Relaxed point defects in Al2SbGa4As5 (P3m1)

Each is one defect in a periodic cell, named by the atoms that it adds and removes. Nearby atoms may have rearranged, and its site needn't be the most stable one. Unless it was free, the lattice is the bulk crystal's, which may come from another functional.

One Al vacancy (Al13As35Ga28Sb7, charge -1), loosely relaxed in r2SCAN+rVV10:
83
Lattice="-8.077 -6.9949 0 2.0192 -10.4923 0 -2.0192 -3.4974 20.0018" pbc="T T T"
Sb -6.059 -15.169 2.117
Sb -4.126 -11.707 2.624
Sb 0.022 -11.591 2.62
Sb -2.003 -8.21 2.628
Sb -6.026 -8.093 2.615
Sb -4.07 -4.659 2.614
Sb -0.007 -4.681 2.63
Ga -4.229 -16.16 3.67
Ga -6.147 -13.001 3.71
Ga -2.037 -12.757 3.68
Ga -8.066 -9.287 3.685
Ga -4.071 -9.317 3.722
Ga 0.14 -9.149 3.707
Ga -2.078 -5.824 3.688
As -2.017 -12.81 6.126
As -8.074 -9.319 6.13
As 0.019 -9.303 6.147
As -6.086 -5.806 6.124
As -2.031 -5.823 6.134
As -6.065 -12.844 6.152
As -4.044 -9.321 6.155
Ga -8.089 -11.653 6.942
Ga -4.05 -11.658 6.949
Ga -0.005 -11.644 6.941
Ga -6.072 -8.138 6.948
Ga -4.063 -4.652 6.936
Ga -6.065 -15.151 7.017
Ga -2.022 -8.149 6.953
As -8.086 -11.658 9.405
As -4.05 -11.664 9.41
As -0.007 -11.662 9.404
As -6.064 -8.155 9.41
As -2.024 -8.161 9.413
As -4.047 -4.663 9.4
As -6.065 -15.16 9.458
Ga -4.024 -16.328 10.246
Ga -6.059 -12.827 10.24
Ga -2.016 -12.834 10.23
Ga -8.069 -9.334 10.231
Ga -4.033 -9.335 10.229
Ga -0.003 -9.343 10.239
Ga -2.016 -5.834 10.232
As -4.028 -16.32 12.699
As -6.056 -12.826 12.694
As -2.013 -12.822 12.684
As -8.076 -9.322 12.686
As -4.032 -9.329 12.688
As -0.001 -9.334 12.69
As -2.015 -5.827 12.691
Ga -6.072 -15.157 13.516
Ga -2.022 -15.14 13.524
Ga -4.044 -11.656 13.514
Ga -0.011 -11.653 13.531
Ga -8.084 -11.645 13.514
Ga -6.065 -8.158 13.512
Ga -2.023 -8.154 13.518
As -6.072 -15.175 15.969
As -2.019 -15.148 15.976
As -8.076 -11.653 15.965
As -4.027 -11.673 15.965
As 0.005 -11.671 15.963
As -6.062 -8.175 15.963
As -2.01 -8.173 15.97
Al -8.074 -16.353 16.848
Al -4.03 -16.333 16.763
Al -6.051 -12.839 16.75
Al -8.067 -9.333 16.844
Al -4.031 -9.341 16.764
Al -2.009 -5.839 16.767
Al -1.998 -12.824 16.851
As -4.023 -16.35 19.227
As -6.042 -12.864 19.212
As -3.993 -9.363 19.227
As -2 -5.825 19.229
As -8.081 -16.523 19.287
As -1.845 -12.745 19.288
As -8.177 -9.254 19.273
Al -6.133 -15.225 19.908
Al -2.027 -15.084 19.909
Al -3.961 -11.747 19.909
Al -8.035 -11.583 19.899
Al -6.077 -8.248 19.901
Al -1.927 -8.189 19.917

One Al vacancy (Al13As35Ga28Sb7, charge -2, atomic moments summing to 0.6 μB), relaxed in r2SCAN+rVV10:
83
Lattice="-8.077 -6.9949 0 2.0192 -10.4923 0 -2.0192 -3.4974 20.0018" pbc="T T T"
Sb -6.063 -15.161 2.24
Sb -4.105 -11.685 2.628
Sb 0.011 -11.602 2.623
Sb -1.997 -8.205 2.627
Sb -6.042 -8.104 2.624
Sb -4.073 -4.667 2.618
Sb 0.021 -4.685 2.626
Ga -6.093 -12.986 3.679
Ga -2.028 -12.788 3.654
Ga -8.067 -9.313 3.657
Ga -4.056 -9.323 3.696
Ga 0.132 -9.21 3.68
Ga -2.046 -5.833 3.655
Ga -6.212 -5.711 3.658
As -6.063 -12.834 6.136
As -2.023 -12.814 6.117
As -8.075 -9.317 6.119
As -4.041 -9.32 6.144
As 0.009 -9.311 6.135
As -6.072 -5.812 6.122
As -2.026 -5.823 6.118
Ga -4.054 -11.654 6.941
Ga -8.088 -11.648 6.93
Ga -0.012 -11.644 6.931
Ga -6.072 -8.139 6.938
Ga -2.023 -8.146 6.943
Ga -4.058 -4.652 6.93
Ga -6.069 -15.149 6.975
As -6.067 -15.16 9.43
As -8.084 -11.658 9.403
As -4.048 -11.664 9.41
As -0.008 -11.661 9.403
As -6.067 -8.157 9.409
As -2.024 -8.16 9.411
As -4.046 -4.662 9.403
Ga -4.028 -16.326 10.238
Ga -6.057 -12.832 10.236
Ga -2.014 -12.834 10.236
Ga -8.071 -9.335 10.234
Ga -4.034 -9.335 10.228
Ga 0 -9.342 10.241
Ga -2.014 -5.833 10.231
As -4.029 -16.322 12.691
As -6.056 -12.825 12.691
As -2.008 -12.822 12.692
As -8.078 -9.322 12.69
As -4.033 -9.329 12.683
As -0.002 -9.339 12.695
As -2.015 -5.827 12.686
Ga -6.07 -15.157 13.515
Ga -2.023 -15.146 13.526
Ga -4.045 -11.655 13.516
Ga -8.085 -11.648 13.519
Ga -6.063 -8.158 13.517
Ga -2.027 -8.153 13.519
Ga -0.009 -11.655 13.564
As -6.067 -15.172 15.963
As -2.017 -15.15 15.973
As -8.078 -11.657 15.965
As -4.031 -11.671 15.964
As 0.002 -11.67 15.998
As -6.064 -8.175 15.965
As -2.01 -8.173 15.967
Al -4.029 -16.333 16.775
Al -6.052 -12.838 16.77
Al -4.03 -9.339 16.779
Al -2.011 -5.841 16.783
Al -8.07 -16.334 16.87
Al -2.016 -12.833 16.875
Al -8.061 -9.341 16.868
As -4.042 -16.367 19.232
As -6.055 -12.843 19.226
As -3.981 -9.341 19.235
As -2.028 -5.8 19.24
As -8.07 -16.505 19.283
As -1.865 -12.741 19.287
As -8.197 -9.247 19.277
Al -6.142 -15.206 19.911
Al -2.065 -15.063 19.912
Al -3.967 -11.734 19.91
Al -8.055 -11.566 19.909
Al -6.096 -8.259 19.907
Al -1.906 -8.171 19.913

One interstitial As atom (Al14As36Ga28Sb7, charge +1), loosely relaxed in r2SCAN+rVV10:
85
Lattice="-8.077 -6.9949 0 2.0192 -10.4923 0 -2.0192 -3.4974 20.0018" pbc="T T T"
Al -3.987 -11.705 0.015
Al -5.987 -8.194 0.024
Sb -1.253 -11.126 2.167
As 1.336 -10.944 2.207
Sb -0.172 -4.488 2.647
Sb -6.015 -15.038 2.665
Sb -4.255 -11.805 2.703
Sb -5.808 -8.153 2.681
Sb -1.981 -8.062 2.682
Sb -3.984 -4.623 2.651
Ga -3.869 -9.451 3.748
Ga -7.968 -9.165 3.733
Ga -5.991 -5.778 3.707
Ga -2.11 -12.861 3.848
Ga -6.351 -12.72 3.838
Ga 0.058 -9.32 3.76
Ga -2.039 -5.763 3.833
As -6.042 -5.809 6.149
As -6.085 -12.809 6.231
As -2.019 -12.815 6.241
As 0.012 -9.352 6.179
As -8.069 -9.292 6.16
As -4.023 -9.329 6.175
As -2.014 -5.805 6.234
Ga -6.055 -15.157 6.972
Ga 0.005 -11.659 7.01
Ga -8.088 -11.618 7.018
Ga -4.055 -11.634 7.004
Ga -2.022 -8.153 6.976
Ga -6.056 -8.13 6.964
Ga -4.062 -4.656 7.015
As -6.049 -15.158 9.423
As -4.038 -11.662 9.446
As 0.011 -11.66 9.447
As -6.042 -8.156 9.419
As -2.002 -8.165 9.427
As -8.08 -11.636 9.456
As -4.037 -4.657 9.454
Ga -4.019 -16.33 10.24
Ga -6.051 -12.832 10.231
Ga -2 -12.827 10.248
Ga -8.045 -9.319 10.246
Ga -4.014 -9.333 10.231
Ga 0.027 -9.336 10.237
Ga -2.004 -5.837 10.238
As -4.01 -16.328 12.693
As -6.032 -12.834 12.682
As -1.988 -12.825 12.7
As -8.044 -9.33 12.692
As -4.013 -9.33 12.681
As 0.028 -9.329 12.687
As -1.986 -5.835 12.69
Ga -6.043 -15.154 13.494
Ga -8.052 -11.657 13.494
Ga -4.029 -11.656 13.486
Ga 0.026 -11.652 13.493
Ga -6.04 -8.162 13.493
Ga -2.005 -8.162 13.488
Ga -4.017 -4.664 13.494
As -6.034 -15.177 15.948
As -4.017 -11.678 15.941
As 0.047 -11.676 15.947
As -6.03 -8.196 15.947
As -1.994 -8.188 15.94
As -1.988 -15.179 15.953
As -8.032 -11.681 15.954
Al -4.012 -16.362 16.703
Al -8.047 -16.345 16.733
Al -1.978 -12.83 16.692
Al -4.001 -9.354 16.73
Al -1.967 -5.861 16.712
Al -6.01 -12.859 16.755
Al -8.037 -9.359 16.755
As -1.958 -12.821 19.149
As -3.982 -16.366 19.162
As -8.029 -16.342 19.198
As -5.989 -12.874 19.232
As -8.025 -9.366 19.233
As -3.988 -9.364 19.195
As -1.918 -5.882 19.179
Al -1.913 -15.172 19.875
Al -8.035 -18.667 19.976
Al -3.984 -11.694 19.986
Al -6.004 -8.184 19.968
Al -1.985 -8.196 19.975

One interstitial As atom (Al14As36Ga28Sb7, charge +3), relaxed in r2SCAN+rVV10:
85
Lattice="-8.077 -6.9949 0 2.0192 -10.4923 0 -2.0192 -3.4974 20.0018" pbc="T T T"
As -2.126 -3.423 1.533
Sb -6.133 -15.206 2.586
Sb -4.105 -11.63 2.579
Sb 0.039 -11.469 2.572
Sb -2.055 -8.2 2.584
Sb -5.986 -8.103 2.597
Sb -4.182 -4.767 2.6
Sb 0.067 -4.677 2.626
Ga -2.064 -12.769 3.67
Ga -8.014 -9.249 3.701
Ga -2.044 -5.872 3.711
Ga -5.941 -12.942 3.809
Ga -4.051 -9.319 3.759
Ga -0.079 -9.102 3.901
Ga -6.284 -5.891 3.879
As -2.018 -12.799 6.109
As -8.102 -9.296 6.128
As -2.048 -5.804 6.135
As -4.074 -16.295 6.24
As -6.069 -12.805 6.191
As -4.062 -9.303 6.161
As -0.034 -9.283 6.26
Ga -0.049 -4.623 6.944
Ga -6.089 -15.112 7.041
Ga -4.045 -11.625 6.965
Ga -0.024 -11.65 6.972
Ga -6.094 -8.161 6.981
Ga -2.086 -8.111 6.995
Ga -4.049 -4.616 6.961
As -8.099 -11.646 9.386
As -4.052 -11.639 9.404
As -0.026 -11.647 9.411
As -6.089 -8.156 9.413
As -2.052 -8.135 9.422
As -4.061 -4.648 9.4
As -6.081 -15.134 9.456
Ga -4.045 -16.321 10.208
Ga -6.066 -12.801 10.21
Ga -2.035 -12.821 10.206
Ga -8.091 -9.33 10.201
Ga -4.053 -9.315 10.211
Ga -0.022 -9.318 10.212
Ga -2.028 -5.813 10.201
As -8.094 -9.321 12.647
As -2.04 -5.815 12.648
As -4.05 -16.318 12.653
As -6.078 -12.805 12.655
As -2.039 -12.815 12.651
As -4.053 -9.312 12.655
As -0.015 -9.313 12.656
Ga -6.075 -15.136 13.433
Ga -2.05 -15.142 13.435
Ga -8.115 -11.644 13.434
Ga -4.071 -11.634 13.43
Ga -0.027 -11.64 13.424
Ga -6.088 -8.149 13.436
Ga -2.047 -8.14 13.437
As -6.077 -15.157 15.903
As -2.047 -15.158 15.903
As -8.112 -11.675 15.897
As -4.079 -11.655 15.89
As -0.027 -11.656 15.872
As -6.091 -8.171 15.904
As -2.047 -8.165 15.904
Al -8.092 -16.332 16.645
Al -2.044 -12.813 16.612
Al -8.115 -9.344 16.627
Al -4.053 -16.336 16.657
Al -6.081 -12.829 16.664
Al -4.061 -9.332 16.661
Al -2.046 -5.841 16.665
As -8.059 -16.334 19.125
As -6.073 -12.813 19.144
As -2.043 -12.766 19.078
As -8.142 -9.344 19.098
As -4.056 -16.317 19.18
As -4.061 -9.33 19.164
As -2.027 -5.834 19.171
Al -8.109 -18.651 19.874
Al -6.087 -15.136 19.905
Al -2.022 -15.059 19.853
Al -4.064 -11.664 19.902
Al -8.088 -11.645 19.912
Al -6.148 -8.209 19.881
Al -1.995 -8.193 19.893

One interstitial As atom (Al14As36Ga28Sb7, charge -1), loosely relaxed in r2SCAN+rVV10:
85
Lattice="-8.077 -6.9949 0 2.0192 -10.4923 0 -2.0192 -3.4974 20.0018" pbc="T T T"
Al -5.976 -14.946 0.018
Al -6.201 -8.225 0.032
Al -0.173 -4.665 0.032
Al 0.238 -11.45 0.075
Al -4.129 -4.945 0.07
Sb -4.005 -11.677 2.624
Sb -2 -8.197 2.643
Sb -6.018 -15.154 2.674
Sb 0.05 -11.676 2.699
Sb -6.058 -8.204 2.691
Sb -4.018 -4.712 2.697
Sb -0.005 -4.682 2.69
Ga -1.991 -12.85 3.671
Ga -6.016 -12.83 3.697
Ga -4.004 -9.363 3.695
Ga 0.037 -9.338 3.7
Ga -6.038 -5.87 3.725
Ga -1.992 -5.887 3.725
Ga -8.05 -9.366 3.762
As -6.032 -12.834 6.145
As -1.989 -12.841 6.126
As -4.015 -9.346 6.143
As 0.029 -9.33 6.147
As -8.055 -9.347 6.19
As -1.993 -5.854 6.164
As -6.033 -5.847 6.167
Ga -4.021 -11.672 6.942
Ga -6.043 -15.158 6.961
Ga -8.061 -11.675 6.969
Ga 0.006 -11.657 6.952
Ga -6.04 -8.173 6.968
Ga -2.009 -8.178 6.957
Ga -4.022 -4.669 6.959
As -6.039 -15.175 9.418
As -8.054 -11.682 9.418
As -4.016 -11.686 9.399
As 0.017 -11.671 9.407
As -6.037 -8.184 9.423
As -2.004 -8.191 9.408
As -4.015 -4.677 9.417
Ga -4.003 -16.346 10.231
Ga -6.022 -12.849 10.224
Ga -1.983 -12.84 10.229
Ga -8.054 -9.354 10.224
Ga -4.006 -9.368 10.221
Ga 0.028 -9.352 10.225
Ga -1.984 -5.865 10.217
As -4.009 -16.322 12.682
As -6.029 -12.819 12.673
As -1.981 -12.818 12.679
As -8.055 -9.33 12.674
As -4.005 -9.349 12.67
As 0.019 -9.328 12.673
As -1.983 -5.841 12.663
Ga -6.059 -15.142 13.478
Ga -8.065 -11.653 13.496
Ga -4.018 -11.67 13.512
Ga 0.023 -11.643 13.509
Ga -6.034 -8.175 13.475
Ga -2.014 -8.159 13.494
Ga -4 -4.653 13.473
As -2.004 -15.161 15.91
As -6.079 -15.139 15.913
As -8.073 -11.649 15.948
As -6.043 -8.156 15.912
As -2.023 -8.173 15.946
As -4.021 -11.686 15.974
As 0.017 -11.645 15.966
Al -4.053 -16.294 16.743
Al -4.045 -9.34 16.729
Al -2.014 -5.833 16.713
Al -8.066 -16.31 16.783
Al -6.058 -12.834 16.77
Al -1.982 -12.847 16.792
Al -8.055 -9.314 16.774
As -5.046 -17.123 18.88
As -3.804 -14.961 18.89
As -8.213 -16.151 19.24
As -6.181 -12.748 19.229
As -8.239 -9.455 19.238
As -4.099 -9.392 19.196
As -2.08 -5.883 19.179
As -1.874 -12.621 19.254
Al -6.081 -15.103 19.966
Al -4.058 -11.733 19.968

One interstitial As atom (Al14As36Ga28Sb7, charge -3), relaxed in r2SCAN+rVV10:
85
Lattice="-8.077 -6.9949 0 2.0192 -10.4923 0 -2.0192 -3.4974 20.0018" pbc="T T T"
Al -0.421 -4.573 0.039
Al 0.312 -11.354 0.058
Al -5.95 -8.554 0.054
Sb -6.046 -15.155 2.534
Sb -4.04 -11.693 2.541
Sb -4.069 -4.675 2.53
Sb -2.015 -8.178 2.618
Sb 0.058 -11.616 2.705
Sb -6.046 -8.247 2.703
Sb -0.08 -4.653 2.688
Ga -2.012 -12.851 3.599
Ga -6.056 -12.844 3.605
Ga -6.059 -5.841 3.615
Ga -3.993 -9.399 3.668
Ga 0.041 -9.281 3.687
Ga -2.086 -5.855 3.665
Ga -8.072 -9.349 3.771
As -6.058 -12.823 6.084
As -2.006 -12.823 6.08
As -4.014 -9.344 6.127
As 0.012 -9.303 6.14
As -6.059 -5.836 6.091
As -2.042 -5.838 6.121
As -8.073 -9.328 6.198
Ga -6.052 -15.14 6.93
Ga -8.095 -11.674 6.926
Ga -4.042 -11.669 6.91
Ga -0.021 -11.639 6.938
Ga -6.045 -8.153 6.937
Ga -2.025 -8.151 6.946
Ga -4.062 -4.651 6.912
As -6.054 -15.157 9.395
As -8.087 -11.671 9.388
As -4.045 -11.668 9.373
As -0.017 -11.658 9.401
As -6.053 -8.158 9.4
As -2.021 -8.158 9.401
As -4.042 -4.664 9.378
Ga -4.019 -16.322 10.23
Ga -6.052 -12.826 10.215
Ga -2.026 -12.84 10.219
Ga -8.069 -9.34 10.21
Ga -4.022 -9.344 10.213
Ga 0.008 -9.331 10.226
Ga -2.017 -5.834 10.231
As -4.029 -16.304 12.674
As -6.06 -12.794 12.657
As -2.025 -12.824 12.663
As -8.074 -9.318 12.66
As -4.018 -9.316 12.656
As 0.005 -9.307 12.671
As -2.018 -5.813 12.685
Ga -6.063 -15.114 13.496
Ga -2.029 -15.138 13.544
Ga -8.087 -11.633 13.531
Ga -4.047 -11.637 13.494
Ga -0.019 -11.645 13.492
Ga -6.054 -8.15 13.492
Ga -2.025 -8.14 13.533
As -6.053 -15.135 15.918
As -4.042 -11.661 15.939
As -0.028 -11.669 15.916
As -6.058 -8.174 15.916
As -2.072 -15.208 15.986
As -8.096 -11.599 15.978
As -1.967 -8.186 15.978
Al -2.011 -12.854 16.717
Al -6.077 -12.828 16.717
Al -4.029 -9.313 16.713
Al -2.016 -5.839 16.743
Al -7.993 -16.368 16.942
Al -8.093 -9.261 16.94
Al -4.101 -16.379 16.964
As -6.041 -17.454 18.319
As -5.919 -13.029 19.174
As -1.893 -12.606 19.166
As -4.296 -9.339 19.162
As -2.012 -5.843 19.208
As -8.466 -16.063 19.371
As -3.583 -16.12 19.394
As -8.141 -9.784 19.385
Al -7.868 -18.457 19.779
Al -5.985 -15.42 19.801
Al -6.341 -8.064 19.775
Al -4.032 -11.659 19.926

One interstitial As atom (Al14As36Ga28Sb7, charge +2, atomic moments summing to 0.6 μB), relaxed in r2SCAN+rVV10:
85
Lattice="-8.077 -6.9949 0 2.0192 -10.4923 0 -2.0192 -3.4974 20.0018" pbc="T T T"
As -2.161 -3.39 1.576
Sb -6.125 -15.228 2.598
Sb -4.065 -11.662 2.579
Sb 0.088 -11.447 2.589
Sb -2.062 -8.174 2.597
Sb -5.967 -8.133 2.603
Sb -4.2 -4.757 2.622
Sb 0.078 -4.685 2.657
Ga -2.015 -12.765 3.663
Ga -4.035 -9.353 3.743
Ga -7.996 -9.269 3.702
Ga -2.051 -5.845 3.703
Ga -5.945 -12.936 3.775
Ga -0.092 -9.099 3.885
Ga -6.278 -5.911 3.857
As -2.018 -12.808 6.107
As -8.086 -9.305 6.133
As -2.042 -5.821 6.134
As -4.071 -16.306 6.228
As -6.054 -12.822 6.174
As -4.06 -9.316 6.154
As -0.028 -9.294 6.25
Ga -8.111 -11.636 6.926
Ga -6.083 -15.12 7.031
Ga -0.021 -11.662 6.963
Ga -4.045 -11.636 6.961
Ga -6.089 -8.166 6.979
Ga -2.081 -8.127 6.985
Ga -4.046 -4.628 6.951
As -8.099 -11.649 9.375
As -4.052 -11.64 9.402
As -0.028 -11.65 9.403
As -6.086 -8.156 9.414
As -2.056 -8.142 9.417
As -4.063 -4.651 9.395
As -6.082 -15.137 9.452
Ga -4.046 -16.321 10.211
Ga -6.067 -12.802 10.202
Ga -2.035 -12.823 10.204
Ga -8.094 -9.332 10.193
Ga -4.054 -9.319 10.215
Ga -0.025 -9.321 10.204
Ga -2.028 -5.817 10.197
As -6.078 -12.798 12.645
As -2.036 -12.813 12.649
As -8.098 -9.318 12.64
As -0.022 -9.314 12.648
As -2.041 -5.813 12.644
As -4.058 -16.312 12.656
As -4.056 -9.312 12.656
Ga -6.093 -15.127 13.428
Ga -2.051 -15.138 13.439
Ga -8.114 -11.638 13.434
Ga -4.067 -11.636 13.435
Ga -0.027 -11.638 13.431
Ga -6.092 -8.148 13.438
Ga -2.049 -8.137 13.439
As -2.047 -15.151 15.899
As -6.098 -15.141 15.886
As -8.107 -11.655 15.891
As -4.073 -11.65 15.893
As -0.029 -11.65 15.882
As -6.09 -8.16 15.899
As -2.05 -8.156 15.902
Al -4.076 -16.315 16.639
Al -2.043 -12.813 16.643
Al -8.101 -16.323 16.664
Al -6.082 -12.818 16.669
Al -8.11 -9.329 16.652
Al -4.062 -9.325 16.675
Al -2.037 -5.829 16.668
As -8.095 -16.328 19.143
As -4.099 -16.296 19.116
As -6.08 -12.806 19.146
As -2.045 -12.806 19.108
As -8.123 -9.32 19.118
As -4.069 -9.328 19.163
As -2.015 -5.826 19.151
Al -8.116 -18.658 19.888
Al -6.107 -15.135 19.898
Al -2.048 -15.131 19.871
Al -4.058 -11.664 19.911
Al -8.092 -11.629 19.916
Al -6.123 -8.153 19.896
Al -2.028 -8.167 19.929

One interstitial Sb atom (Al14As35Ga28Sb8, charge +1), loosely relaxed in r2SCAN+rVV10:
85
Lattice="-8.077 -6.9949 0 2.0192 -10.4923 0 -2.0192 -3.4974 20.0018" pbc="T T T"
Al -2.033 -8.205 0.008
Al -4.027 -4.711 0.033
Al 0.004 -4.723 0.004
Sb -4.576 -14.444 2.136
Sb 0.744 -7.612 2.114
Sb 0.015 -11.589 2.629
Sb -3.968 -11.542 2.664
Sb -2.267 -8.309 2.698
Sb -6.246 -7.995 2.651
Sb -3.68 -4.71 2.694
Sb 0.017 -4.473 2.695
Ga -6.084 -12.765 3.724
Ga -1.927 -12.818 3.706
Ga -0.096 -9.35 3.799
Ga -8.153 -9.2 3.844
Ga -1.741 -6.002 3.778
Ga -5.826 -5.734 3.823
Ga -4.351 -9.215 3.861
As -6.048 -12.858 6.15
As -2 -12.825 6.148
As -8.076 -9.314 6.238
As -4.066 -9.335 6.246
As -0.005 -9.337 6.204
As -1.99 -5.854 6.19
As -6.03 -5.824 6.215
Ga -6.065 -15.169 6.974
Ga -8.071 -11.667 6.979
Ga -4.039 -11.688 6.969
Ga -0.023 -11.662 7.014
Ga -6.07 -8.152 7.037
Ga -2.027 -8.161 7.009
Ga -4.02 -4.646 6.977
As -6.06 -15.175 9.422
As -8.072 -11.67 9.428
As -4.05 -11.684 9.42
As -2.026 -8.184 9.448
As -4.026 -4.672 9.425
As -0.013 -11.67 9.453
As -6.067 -8.159 9.467
Ga -4.02 -16.325 10.238
Ga -6.054 -12.855 10.23
Ga -2.018 -12.845 10.24
Ga -4.038 -9.357 10.233
Ga -8.073 -9.347 10.243
Ga 0.012 -9.349 10.243
Ga -2.003 -5.853 10.232
As -4.037 -16.336 12.684
As -6.055 -12.845 12.678
As -2.023 -12.846 12.691
As -8.074 -9.345 12.694
As -4.039 -9.346 12.68
As 0.007 -9.341 12.693
As -2.016 -5.849 12.679
Ga -6.06 -15.163 13.494
Ga -8.086 -11.676 13.479
Ga -4.057 -11.665 13.481
Ga -0.013 -11.67 13.488
Ga -6.064 -8.168 13.492
Ga -2.033 -8.173 13.482
Ga -4.05 -4.685 13.483
As -6.05 -15.181 15.946
As -2.034 -15.206 15.934
As -8.093 -11.7 15.93
As -4.065 -11.682 15.93
As -0.013 -11.691 15.949
As -2.04 -8.185 15.933
As -6.054 -8.195 15.951
Al -8.081 -16.33 16.682
Al -6.069 -12.854 16.73
Al -2.052 -12.876 16.668
Al -8.067 -9.375 16.7
Al -4.03 -9.37 16.747
Al -2.025 -5.863 16.727
Al -4.041 -16.366 16.75
As -8.069 -16.326 19.136
As -2.077 -12.903 19.114
As -4.035 -16.381 19.228
As -6.069 -12.849 19.194
As -8.044 -9.394 19.169
As -4.024 -9.381 19.222
As -2.018 -5.888 19.192
Al -8.109 -18.712 19.776
Al -6.056 -15.178 19.969
Al -2.013 -15.199 19.954
Al -8.1 -11.706 19.968

One interstitial Sb atom (Al14As35Ga28Sb8, charge +3), loosely relaxed in r2SCAN+rVV10:
85
Lattice="-8.077 -6.9949 0 2.0192 -10.4923 0 -2.0192 -3.4974 20.0018" pbc="T T T"
Sb -6.098 -17.45 1.471
Sb -5.992 -14.913 2.643
Sb -4.062 -11.711 2.637
Sb -2.015 -8.142 2.625
Sb -3.972 -4.683 2.633
Sb -0.036 -4.7 2.629
Sb -0.186 -11.785 2.674
Sb -5.881 -8.276 2.679
Ga -8.075 -9.367 3.72
Ga 0.014 -9.297 3.698
Ga -5.998 -5.829 3.711
Ga -2.009 -5.85 3.793
Ga -2.243 -12.977 3.904
Ga -6.106 -12.563 3.927
Ga -3.808 -9.471 3.865
As 0.018 -9.325 6.136
As -6.061 -5.826 6.145
As -8.078 -9.323 6.15
As -4.016 -9.33 6.238
As -2.017 -5.824 6.194
As -6.069 -12.795 6.284
As -2.036 -12.83 6.264
Ga -6.064 -15.17 6.979
Ga -8.12 -11.623 7.025
Ga 0.012 -11.636 6.971
Ga -6.084 -8.141 6.966
Ga -1.997 -8.144 6.998
Ga -4.056 -4.69 7.009
Ga -4.046 -11.64 7.07
As -6.065 -15.164 9.421
As -0.001 -11.662 9.413
As -6.063 -8.166 9.409
As -2.013 -8.163 9.433
As -4.054 -4.679 9.44
As -4.039 -11.66 9.484
As -8.093 -11.646 9.451
Ga -4.038 -16.342 10.225
Ga -6.062 -12.835 10.228
Ga -2 -12.842 10.231
Ga -8.067 -9.324 10.231
Ga -4.031 -9.324 10.228
Ga 0.005 -9.345 10.225
Ga -2.016 -5.838 10.231
As -4.038 -16.328 12.672
As -6.057 -12.821 12.672
As -2.008 -12.829 12.679
As -8.08 -9.321 12.678
As -4.037 -9.313 12.674
As -0.001 -9.328 12.671
As -2.015 -5.816 12.677
Ga -6.066 -15.147 13.437
Ga -4.039 -11.646 13.441
Ga -2.029 -8.138 13.446
Ga -2.033 -15.151 13.464
Ga -8.083 -11.645 13.463
Ga -0.011 -11.649 13.468
Ga -6.076 -8.159 13.459
As -6.061 -15.156 15.887
As -2.033 -15.166 15.935
As -8.077 -11.668 15.934
As -4.03 -11.657 15.914
As -0.003 -11.659 15.938
As -6.068 -8.183 15.925
As -2.037 -8.157 15.91
Al -8.078 -16.304 16.632
Al -4.058 -16.344 16.647
Al -6.037 -12.838 16.656
Al -2.012 -12.836 16.68
Al -8.081 -9.343 16.687
Al -4.035 -9.335 16.687
Al -2.02 -5.835 16.681
As -4.121 -16.372 19.118
As -8.083 -16.22 19.099
As -5.965 -12.854 19.136
As -2.011 -12.821 19.202
As -8.064 -9.345 19.197
As -4.031 -9.321 19.167
As -2.027 -5.836 19.189
Al -8.057 -18.495 19.879
Al -6.066 -15.153 19.938
Al -2.149 -15.236 19.902
Al -7.972 -11.738 19.903
Al -4.028 -11.632 19.961
Al -6.046 -8.172 19.961
Al -2.039 -8.163 19.956

One interstitial Sb atom (Al14As35Ga28Sb8, charge -1), loosely relaxed in r2SCAN+rVV10:
85
Lattice="-8.077 -6.9949 0 2.0192 -10.4923 0 -2.0192 -3.4974 20.0018" pbc="T T T"
Al -4.053 -11.691 0.035
Al -2.033 -8.212 0.024
Al -4.011 -4.646 0.008
Sb -1.226 -11.106 2.187
Sb -0.276 -0.497 2.245
Sb -5.506 -8.007 2.5
Sb -6.081 -15.074 2.677
Sb -4.05 -12.063 2.684
Sb -2.367 -8.014 2.665
Sb -0.068 -4.504 2.66
Sb -4.02 -4.386 2.672
Ga -0.208 -9.167 3.642
Ga -5.936 -5.714 3.7
Ga -2.091 -5.713 3.701
Ga -6.245 -12.689 3.831
Ga -4.064 -9.725 3.773
Ga -1.047 -12.926 3.997
Ga -0.673 -2.337 4.04
As 0.029 -9.389 6.106
As -6.02 -5.817 6.149
As -2.006 -5.811 6.148
As -6.094 -12.82 6.237
As -1.996 -12.807 6.226
As -4.002 -9.355 6.189
As -7.994 -9.32 6.312
Ga -6.064 -15.185 6.927
Ga -1.965 -8.165 6.913
Ga -8.106 -11.652 7.031
Ga -4.051 -11.664 6.997
Ga -5.989 -8.135 6.978
Ga -4.025 -4.647 6.972
Ga 0.021 -11.682 7.052
As -6.045 -15.155 9.402
As -4.028 -11.66 9.448
As -1.999 -8.151 9.393
As -6.018 -8.144 9.436
As -4.029 -4.656 9.429
As -8.079 -11.649 9.473
As 0.017 -11.636 9.487
Ga -4.012 -16.318 10.234
Ga -6.04 -12.832 10.23
Ga -1.992 -12.829 10.241
Ga -8.037 -9.313 10.24
Ga -3.994 -9.327 10.227
Ga 0.024 -9.306 10.235
Ga -2.009 -5.837 10.238
As -4.014 -16.316 12.686
As -6.032 -12.827 12.681
As -1.994 -12.821 12.694
As -8.046 -9.323 12.689
As -4.011 -9.324 12.675
As 0.021 -9.318 12.681
As -1.997 -5.833 12.69
Ga -6.05 -15.149 13.487
Ga -2.004 -15.145 13.502
Ga -8.061 -11.65 13.495
Ga -4.026 -11.646 13.491
Ga 0.018 -11.646 13.491
Ga -6.041 -8.155 13.49
Ga -2.011 -8.158 13.496
As -6.054 -15.182 15.922
As -8.049 -11.673 15.949
As -4.025 -11.668 15.939
As 0.024 -11.676 15.94
As -6.038 -8.192 15.937
As -2.016 -8.189 15.939
As -2.006 -15.169 15.953
Al -4.036 -16.358 16.707
Al -8.065 -16.343 16.734
Al -6.02 -12.867 16.725
Al -1.997 -12.824 16.733
Al -1.988 -5.863 16.718
Al -8.052 -9.341 16.759
Al -4.022 -9.348 16.769
As -4.047 -16.349 19.128
As -8.069 -16.344 19.178
As -6.019 -12.887 19.163
As -1.999 -12.821 19.179
As -4.024 -9.358 19.228
As -8.051 -9.332 19.222
As -1.972 -5.878 19.162
Al -1.992 -15.187 19.93
Al -8.013 -11.68 19.947
Al -8.07 -18.661 19.994
Al -2.004 -8.19 19.991
